Relaxed structures from a DFT study of the Σ21 (111) twist grain boundary in fcc Cu

They can include metastable forms and reference structures, such as a clean host or a free molecule. Learned potentials proposed many of the starting structures, and made any amorphous part.

One form of the boundary (Cu91), relaxed in r2SCAN:
91
Lattice="5.7932 3.3447 -0.006 -5.7932 3.3447 0.0028 -0.0373 0.0637 27.0542" pbc="T T T"
Cu 0.807 0.941 0.001
Cu -1.656 1.434 0.004
Cu 2.46 2.854 0
Cu 0 3.345 0
Cu -2.481 3.823 0
Cu 1.635 5.243 -0.004
Cu -0.828 5.736 -0.001
Cu -0.554 0.478 2.068
Cu 1.102 2.383 2.063
Cu -1.375 2.868 2.067
Cu -3.858 3.343 2.061
Cu 2.757 4.301 2.064
Cu 0.276 4.779 2.057
Cu -2.208 5.259 2.066
Cu 2.212 1.427 4.127
Cu -0.276 1.904 4.144
Cu -2.742 2.392 4.128
Cu 3.849 3.351 4.137
Cu 1.371 3.808 4.114
Cu -1.106 4.314 4.123
Cu 0.558 6.214 4.116
Cu 1.681 5.21 6.127
Cu 0.869 0.957 6.203
Cu -1.649 1.409 6.232
Cu 2.441 2.834 6.209
Cu -0.066 3.374 6.178
Cu -2.47 3.827 6.214
Cu -0.8 5.797 6.175
Cu -0.215 0.72 8.34
Cu -1.814 2.666 8.339
Cu -3.493 4.581 8.336
Cu 0.728 3.117 8.385
Cu 3.161 3.648 8.357
Cu -1.003 4.972 8.38
Cu 1.457 5.562 8.432
Cu -0.445 2.176 10.414
Cu 2.054 2.657 10.436
Cu 4.526 3.123 10.423
Cu -4.59 3.629 10.438
Cu -2.111 4.079 10.43
Cu 0.383 4.558 10.448
Cu 2.871 5.045 10.427
Cu -1.544 1.218 12.488
Cu 0.935 1.704 12.495
Cu 3.422 2.173 12.496
Cu -3.206 3.132 12.497
Cu -0.722 3.605 12.494
Cu 1.767 4.088 12.501
Cu 0.108 5.998 12.499
Cu -0.166 0.742 14.556
Cu -1.825 2.652 14.553
Cu 0.664 3.135 14.56
Cu 3.148 3.609 14.557
Cu -3.48 4.567 14.559
Cu -0.993 5.036 14.56
Cu 1.486 5.522 14.566
Cu -0.441 2.182 16.606
Cu 2.053 2.662 16.625
Cu 4.533 3.111 16.616
Cu -4.584 3.618 16.631
Cu -2.112 4.084 16.619
Cu 0.387 4.564 16.64
Cu 2.864 5.04 16.622
Cu -1.515 1.178 18.622
Cu 0.946 1.768 18.674
Cu 3.435 2.16 18.719
Cu -3.219 3.093 18.698
Cu -0.786 3.623 18.669
Cu 1.756 4.074 18.715
Cu 0.157 6.02 18.714
Cu 2.412 2.913 20.84
Cu -2.499 3.906 20.845
Cu 1.591 5.331 20.822
Cu 0.743 0.944 20.879
Cu -1.739 1.53 20.927
Cu 0.009 3.366 20.876
Cu -0.927 5.784 20.851
Cu -0.616 0.526 22.938
Cu 1.048 2.426 22.932
Cu -1.429 2.932 22.94
Cu -3.907 3.389 22.917
Cu 2.684 4.348 22.926
Cu 0.218 4.837 22.91
Cu -2.27 5.313 22.927
Cu 2.15 1.481 24.988
Cu -0.334 1.961 24.997
Cu -2.815 2.439 24.991
Cu 3.8 3.397 24.993
Cu 1.317 3.872 24.987
Cu -1.159 4.357 24.991
Cu 0.496 6.262 24.986
